Relaxed surfaces of Th3NaLa2 (P-3m1)

Miller indices refer to the conventional cell with roughly a = 3.6 Å, c = 18.4 Å. A slab's termination, or an adsorbate's site, needn't be the most stable one. Unless it was free, the lattice is the bulk crystal's, which may come from another functional.

A (0001) slab (2 La, 1 Na and 3 Th atoms), relaxed in r2SCAN with the first 2 atoms held:
6
Lattice="3.6017 0 0 -1.8008 3.1192 0 0 0 30.6425" pbc="T T F"
Th 0 0 13.602
Th 0 2.079 16.476
La 0 2.079 7.878
Th 1.801 1.04 10.738
La 1.801 1.04 19.411
Na 0 0 22.683

A (01-12) slab (10 La, 5 Na and 15 Th atoms), relaxed in r2SCAN:
30
Lattice="3.6017 0 0 0 19.4684 0 0 0 27.6931" pbc="T T F"
La 1.801 4.804 7.82
Na 0 8.597 7.763
La 1.801 12.413 7.92
Th 0 1.839 8.078
Th 0 15.339 8.112
Th 1.801 18.312 8.169
La 0 6.054 10.707
Na 1.801 9.68 10.719
Th 1.801 2.978 10.915
La 0 13.193 10.95
Th 1.801 16.288 11.013
Th 0 19.374 11
La 1.801 7.14 13.728
Th 1.801 0.999 13.847
Th 0 4.076 13.784
Na 0 10.734 13.847
Th 0 17.392 13.909
La 1.801 14.327 13.965
Th 0 2.093 16.693
Th 1.801 5.179 16.68
La 0 8.274 16.743
Th 1.801 18.49 16.778
Na 1.801 11.788 16.974
La 0 15.413 16.986
Th 1.801 3.155 19.524
Th 0 0.16 19.615
Th 0 6.128 19.581
La 1.801 9.054 19.773
Na 0 12.87 19.93
La 1.801 16.663 19.874

A (10-10) slab (10 La, 5 Na and 15 Th atoms), relaxed in r2SCAN:
30
Lattice="3.6017 0 0 0 18.4419 0 0 0 32.2755" pbc="T T F"
La 1.801 12.866 7.978
Th 0 15.529 9.088
Na 1.801 9.298 9.477
Th 1.801 18.324 10.084
Th 0 2.734 10.968
La 0 12.483 11.029
La 1.801 5.651 11.733
Th 1.801 15.423 12.091
Na 0 9.12 12.852
Th 0 18.351 13.093
Th 1.801 2.848 14.004
La 1.801 12.612 14.249
La 0 5.807 14.885
Th 0 15.527 15.204
Th 1.801 0 16.138
Na 1.801 9.221 16.138
Th 0 2.914 17.072
La 0 12.635 17.391
La 1.801 5.83 18.026
Th 1.801 15.594 18.272
Th 0 0.091 19.182
Na 0 9.322 19.424
Th 1.801 3.019 20.185
La 1.801 12.791 20.542
La 0 5.959 21.246
Th 0 15.707 21.308
Th 1.801 0.118 22.191
Na 1.801 9.144 22.798
Th 0 2.912 23.188
La 1.801 5.575 24.297

A (02-23) slab (14 La, 7 Na and 21 Th atoms), relaxed in r2SCAN with the first 16 atoms held:
42
Lattice="3.6017 0 0 -1.8008 38.0522 0 0 0 26.0598" pbc="T T F"
La 0 13.294 11.005
Th 1.801 16.368 11.298
Th 0 19.41 11.599
Th 1.801 22.451 11.9
La 0 25.525 12.193
Na 1.801 29.114 12.355
La 0 32.704 12.517
Th 1.801 35.778 12.81
Th 1.801 0.767 13.111
Th 0 3.809 13.412
La 1.801 6.882 13.705
Na 0 10.472 13.867
La 1.801 14.061 14.029
Th 0 17.135 14.322
Th 1.801 20.177 14.623
Th 0 23.218 14.924
Na -0.003 9.159 7.802
La 1.794 12.762 7.947
Th -0.001 15.685 8.343
Th 1.8 18.682 8.701
Th -0.002 21.694 8.946
La 1.806 24.686 9.142
Na -0.002 28.421 9.363
La 1.793 32.188 9.418
Th -0.001 35.087 9.876
Th -0.002 0.041 10.206
Th 1.8 3.048 10.468
La -0.002 6.041 10.608
Na 1.799 9.71 10.801
La 1.801 26.309 15.248
La 1.803 33.585 15.6
Na 0 29.871 15.656
Th 0.001 36.55 15.759
Th 0.003 1.499 16.019
Th 1.803 4.492 16.347
La 0.006 7.405 16.78
Na 1.803 11.163 16.857
La -0.005 14.89 17.08
Th 1.803 17.874 17.276
Th 0 20.887 17.516
Th 1.802 23.854 17.878
La 0.002 26.769 18.241

A (01-11) slab (20 La, 10 Na and 30 Th atoms), relaxed in r2SCAN:
60
Lattice="3.6017 0 0 0 37.4076 0 0 0 31.0174" pbc="T T F"
Na 0 9.124 7.722
La 1.801 12.69 8.41
La 0 31.558 8.399
Th 1.801 34.397 9.003
Th 0 15.557 9.064
Th 1.801 18.486 9.572
Th 0 37.306 9.557
Th 0 21.461 9.934
Th 1.801 2.867 9.96
La 1.801 24.43 10.133
La 0 5.857 10.222
Na 0 28.211 10.46
Na 1.801 9.503 10.788
La 0 12.99 11.533
La 1.801 31.749 11.454
Th 0 34.8 12.006
Th 1.801 16.049 12.075
Th 1.801 0.448 12.52
Th 0 19.102 12.533
Th 0 3.497 12.943
Th 1.801 22.157 12.911
La 0 25.239 13.186
La 1.801 6.565 13.314
Na 1.801 28.78 13.817
Na 0 10.094 14.04
La 0 32.401 14.599
La 1.801 13.672 14.674
Th 0 16.695 15.109
Th 1.801 35.42 15.057
Th 0 1.04 15.509
Th 1.801 19.744 15.509
Th 0 22.793 15.908
Th 1.801 4.068 15.96
La 1.801 25.816 16.343
La 0 7.088 16.419
Na 0 29.394 16.978
Na 1.801 10.708 17.201
La 1.801 32.923 17.703
La 0 14.249 17.832
Th 1.801 17.331 18.106
Th 0 35.991 18.074
Th 1.801 1.633 18.497
Th 0 20.386 18.485
Th 1.801 23.439 18.942
Th 0 4.688 19.011
La 0 26.498 19.485
La 1.801 7.739 19.563
Na 1.801 29.986 20.23
Na 0 11.277 20.558
La 0 33.631 20.796
La 1.801 15.059 20.884
Th 0 18.027 21.084
Th 1.801 36.621 21.057
Th 1.801 21.002 21.445
Th 0 2.183 21.461
Th 1.801 5.091 22.015
Th 0 23.932 21.954
La 0 7.93 22.619
La 1.801 26.799 22.608
Na 0 30.364 23.296

A (01-13) slab (20 La, 10 Na and 30 Th atoms), relaxed in r2SCAN:
60
Lattice="3.6017 0 0 0 41.3601 0 0 0 29.5479" pbc="T T F"
Na 0 7.991 7.857
La 1.801 4.353 8.281
La 0 25.006 8.326
Th 1.801 22.091 8.934
Th 0 1.455 8.955
Th 1.801 39.861 9.441
Th 0 19.148 9.481
Th 0 36.898 9.789
Th 1.801 16.186 9.883
La 1.801 34.002 9.967
La 0 13.278 10.054
Na 0 30.154 10.199
Na 1.801 9.676 10.623
La 0 6.009 10.986
La 1.801 26.632 10.979
Th 1.801 2.976 11.61
Th 0 23.612 11.58
Th 1.801 20.597 12.126
Th 0 41.293 12.102
Th 1.801 38.235 12.526
Th 0 17.54 12.597
La 0 35.149 12.905
La 1.801 14.451 13.004
Na 1.801 31.629 13.055
Na 0 11.057 13.403
La 0 28.127 13.734
La 1.801 7.472 13.844
Th 0 4.451 14.3
Th 1.801 25.109 14.256
Th 1.801 1.411 14.774
Th 0 22.091 14.774
Th 0 39.732 15.248
Th 1.801 19.074 15.292
La 1.801 36.711 15.704
La 0 16.056 15.814
Na 0 33.126 16.145
Na 1.801 12.554 16.493
La 1.801 29.731 16.544
La 0 9.033 16.643
Th 1.801 5.948 17.022
Th 0 26.643 16.951
Th 0 2.889 17.446
Th 1.801 23.586 17.422
Th 1.801 41.207 17.938
Th 0 20.571 17.968
La 1.801 17.55 18.568
La 0 38.174 18.562
Na 1.801 34.507 18.925
Na 0 14.029 19.349
La 0 30.905 19.493
La 1.801 10.181 19.581
Th 1.801 27.997 19.665
Th 0 7.284 19.759
Th 1.801 4.322 20.107
Th 0 25.035 20.067
Th 0 1.367 20.593
Th 1.801 22.092 20.614
La 0 19.177 21.222
La 1.801 39.83 21.267
Na 0 36.191 21.691

A (01-13) slab (28 La, 14 Na and 42 Th atoms), relaxed in r2SCAN:
84
Lattice="3.6017 0 0 0 41.3601 0 0 0 35.111" pbc="T T F"
Na 0 7.961 7.867
La 1.801 4.357 8.333
La 0 25.07 8.429
Th 0 1.457 8.984
Th 1.801 22.141 8.994
Th 1.801 39.86 9.449
Th 0 19.186 9.476
Th 1.801 16.206 9.793
Th 0 36.887 9.759
La 0 13.266 9.932
La 1.801 33.959 9.915
Na 0 30.067 10.159
Na 1.801 9.649 10.586
La 0 5.979 11.036
La 1.801 26.607 11.091
Th 1.801 2.957 11.66
Th 0 23.601 11.669
Th 0 41.291 12.122
Th 1.801 20.596 12.153
Th 0 17.534 12.544
Th 1.801 38.22 12.51
La 0 35.122 12.827
La 1.801 14.438 12.863
Na 1.801 31.559 13.014
Na 0 10.999 13.325
La 0 28.091 13.833
La 1.801 7.441 13.89
Th 0 4.401 14.374
Th 1.801 25.051 14.371
Th 1.801 1.374 14.837
Th 0 22.037 14.856
Th 0 39.7 15.247
Th 1.801 19.011 15.286
La 1.801 36.654 15.641
La 0 15.969 15.681
Na 0 33.056 16.034
Na 1.801 12.454 16.221
La 1.801 29.61 16.63
La 0 8.92 16.669
Th 1.801 5.861 17.12
Th 0 26.547 17.09
Th 0 2.823 17.556
Th 1.801 23.503 17.556
Th 0 20.459 18.021
Th 1.801 41.145 17.991
La 0 38.085 18.442
La 1.801 17.396 18.482
Na 1.801 34.551 18.89
Na 0 13.95 19.077
La 0 31.037 19.43
La 1.801 10.352 19.47
Th 1.801 27.995 19.825
Th 0 7.306 19.864
Th 1.801 4.272 20.274
Th 0 24.968 20.255
Th 0 1.244 20.737
Th 1.801 21.954 20.74
La 1.801 39.564 21.221
La 0 18.914 21.278
Na 0 36.007 21.786
Na 1.801 15.447 22.097
La 1.801 32.568 22.248
La 0 11.883 22.284
Th 1.801 8.786 22.601
Th 0 29.472 22.567
Th 0 5.715 22.989
Th 1.801 26.409 22.958
Th 0 23.405 23.442
Th 1.801 2.689 23.451
La 1.801 20.399 24.02
La 0 41.026 24.075
Na 1.801 37.357 24.525
Na 0 16.938 24.952
La 1.801 13.047 25.196
La 0 33.74 25.179
Th 1.801 30.8 25.318
Th 0 10.118 25.352
Th 0 27.82 25.635
Th 1.801 7.146 25.662
Th 0 4.189 26.127
Th 1.801 24.864 26.117
La 0 21.935 26.682
La 1.801 1.288 26.778
Na 0 39.045 27.244

A (01-13) slab (10 La, 5 Na and 15 Th atoms), relaxed in r2SCAN with the first 10 atoms held:
30
Lattice="3.6017 0 0 -1.8008 20.6801 0 0 0 28.9188" pbc="T T F"
Th 0 17.647 12.366
La 1.801 14.583 12.754
Na 0 11.046 13.383
La 1.801 7.508 14.012
Th 0 4.445 14.401
Th 1.801 1.411 14.774
Th 1.801 19.058 15.147
La 0 15.995 15.536
Na 1.801 12.457 16.165
La 0 8.92 16.794
Na 0 8.155 7.926
La 1.801 4.528 8.362
Th 0 1.606 8.942
Th 0 19.315 9.346
Th 1.801 16.315 9.63
La 0 13.385 9.826
Na 1.801 9.793 10.645
La 0 6.129 11.109
Th 1.801 3.077 11.643
Th 0 0.028 12.043
Th 1.801 5.864 17.15
Th 0 2.796 17.486
Th 0 20.439 17.897
La 1.801 17.394 18.365
Na 0 13.85 19.093
La 1.801 10.086 19.663
Th 0 7.159 19.91
Th 1.801 4.168 20.177
Th 0 1.19 20.602
La 0 18.921 21.087

A (01-11) slab (10 La, 5 Na and 15 Th atoms), relaxed in r2SCAN with the first 12 atoms held:
30
Lattice="3.6017 0 0 -1.8008 18.7038 0 0 0 30.5658" pbc="T T F"
Th 1.801 0.52 12.433
Th 0 3.527 12.979
La 1.801 6.568 13.519
Na 0 10.132 13.971
La 1.801 13.697 14.423
Th 0 16.737 14.963
Th 0 1.04 15.509
Th 1.801 4.048 16.055
La 0 7.088 16.595
Na 1.801 10.652 17.046
La 0 14.217 17.498
Th 1.801 17.257 18.038
Na 0 9.268 7.768
La 1.801 12.859 8.225
Th 0 15.753 8.898
Th 1.801 18.682 9.467
Th 1.801 2.972 9.961
La 0 5.951 10.364
Na 1.801 9.587 10.819
La 0 13.11 11.303
Th 1.801 16.169 11.919
Th 1.801 1.582 18.529
Th 0 4.632 19.106
La 1.801 7.675 19.685
Na 0 11.174 20.419
La 1.801 14.873 20.648
Th 0 17.834 21.042
Th 0 2.094 21.507
Th 1.801 4.997 22.115
La 0 7.865 22.694

A (10-14) slab (10 La, 5 Na and 15 Th atoms), relaxed in r2SCAN:
30
Lattice="3.6017 0 0 0 22.2659 0 0 0 26.3837" pbc="T T F"
Na 0 7.836 7.685
La 0 3.397 7.78
La 0 11.953 7.999
Th 0 22.256 8.127
Th 0 15.403 8.286
Th 0 18.844 8.281
Na 1.801 5.88 10.333
La 1.801 1.91 10.49
La 1.801 9.966 10.511
Th 1.801 13.535 10.662
Th 1.801 20.646 10.704
Th 1.801 17.105 10.764
La 0 8.183 13.136
Th 0 11.726 13.101
La 0 0.1 13.247
Na 0 4.142 13.192
Th 0 15.275 13.192
Th 0 18.823 13.282
Th 1.801 13.444 15.62
Th 1.801 9.904 15.68
Th 1.801 17.014 15.721
La 1.801 6.374 15.893
La 1.801 20.583 15.873
Na 1.801 2.404 16.051
Th 0 11.705 18.103
Th 0 15.146 18.098
Th 0 8.293 18.256
La 0 18.596 18.385
La 0 4.886 18.604
Na 0 0.448 18.699
